Relaxed structures from a DFT study of these cases:
- Al vacancy in Al (Fm-3m)
- interstitial Al in Al (Fm-3m)

They can include metastable forms and reference structures, such as a clean host or a free molecule. Learned potentials proposed many of the starting structures, and made any amorphous part.

A periodic cell (Al109), relaxed in r2SCAN:
109
Lattice="0 11.9846 0 0 0 11.9846 11.9846 0 0" pbc="T T T"
Al 4.027 0.001 -0.001
Al 6.809 0 -0.001
Al 9.169 0.001 -0.001
Al 11.952 0 -0.001
Al 1.996 1.993 -0.001
Al 5.84 2.289 -0.001
Al 10.138 2.289 -0.001
Al 7.989 4.028 -0.001
Al 0.075 4.069 -0.001
Al 3.918 4.069 -0.001
Al 1.996 5.993 -0.001
Al 5.979 5.993 -0.001
Al 9.998 5.993 -0.001
Al 0.075 7.917 -0.001
Al 3.918 7.917 -0.001
Al 7.989 7.959 -0.001
Al 5.839 9.697 -0.001
Al 10.138 9.697 -0.001
Al 1.997 9.993 -0.001
Al 7.989 1.91 1.909
Al 7.989 10.078 1.907
Al 1.997 0.001 1.992
Al 0.035 2.026 2.024
Al 3.958 2.026 2.024
Al 1.996 4.011 2.013
Al 5.994 4.026 2.037
Al 9.984 4.026 2.037
Al 3.997 5.993 2.017
Al 7.989 5.993 2.001
Al 11.981 5.993 2.017
Al 1.996 7.976 2.013
Al 5.994 7.961 2.037
Al 9.984 7.961 2.037
Al 0.035 9.96 2.024
Al 3.958 9.961 2.025
Al 5.839 0.001 2.287
Al 10.138 0.001 2.288
Al 7.989 0.001 4.026
Al 1.996 2.015 4.009
Al 5.994 2.039 4.024
Al 9.984 2.039 4.024
Al 3.994 4.009 4.007
Al 7.989 3.982 3.98
Al 11.983 4.009 4.007
Al 1.997 5.993 3.997
Al 6.001 5.993 4.012
Al 9.977 5.993 4.012
Al 3.994 7.978 4.007
Al 7.989 8.005 3.98
Al 11.983 7.978 4.007
Al 5.994 9.948 4.024
Al 9.984 9.947 4.024
Al 1.996 9.972 4.009
Al 0.075 0.001 4.067
Al 3.918 0.001 4.067
Al 1.996 0.001 5.992
Al 5.979 0.001 5.991
Al 9.998 0.001 5.991
Al 3.997 2.019 5.992
Al 7.989 2.002 5.992
Al 11.981 2.019 5.992
Al 1.997 3.999 5.992
Al 6.001 4.014 5.992
Al 9.977 4.014 5.992
Al 0 5.993 5.992
Al 3.993 5.993 5.992
Al 7.989 5.993 5.992
Al 1.997 7.988 5.992
Al 6 7.972 5.991
Al 9.977 7.972 5.991
Al 3.997 9.967 5.991
Al 7.989 9.984 5.991
Al 11.981 9.967 5.991
Al 0.075 0.001 7.916
Al 3.918 0.001 7.916
Al 7.989 0.001 7.957
Al 1.996 2.015 7.974
Al 5.993 2.039 7.959
Al 9.984 2.039 7.959
Al 3.994 4.009 7.976
Al 7.989 3.982 8.003
Al 11.983 4.009 7.976
Al 1.996 5.993 7.986
Al 6 5.993 7.971
Al 9.977 5.993 7.971
Al 3.994 7.978 7.976
Al 7.989 8.005 8.003
Al 11.983 7.978 7.976
Al 5.994 9.947 7.959
Al 9.984 9.947 7.959
Al 1.996 9.972 7.974
Al 5.839 0.001 9.696
Al 10.138 0 9.695
Al 5.994 4.026 9.946
Al 9.984 4.026 9.946
Al 5.993 7.96 9.946
Al 9.984 7.961 9.946
Al 1.996 0.001 9.992
Al 0.035 2.026 9.959
Al 3.958 2.026 9.959
Al 1.996 4.011 9.97
Al 3.997 5.993 9.966
Al 7.989 5.993 9.982
Al 11.981 5.993 9.966
Al 1.996 7.976 9.97
Al 0.035 9.96 9.959
Al 3.958 9.96 9.958
Al 7.989 1.91 10.075
Al 7.989 10.077 10.076
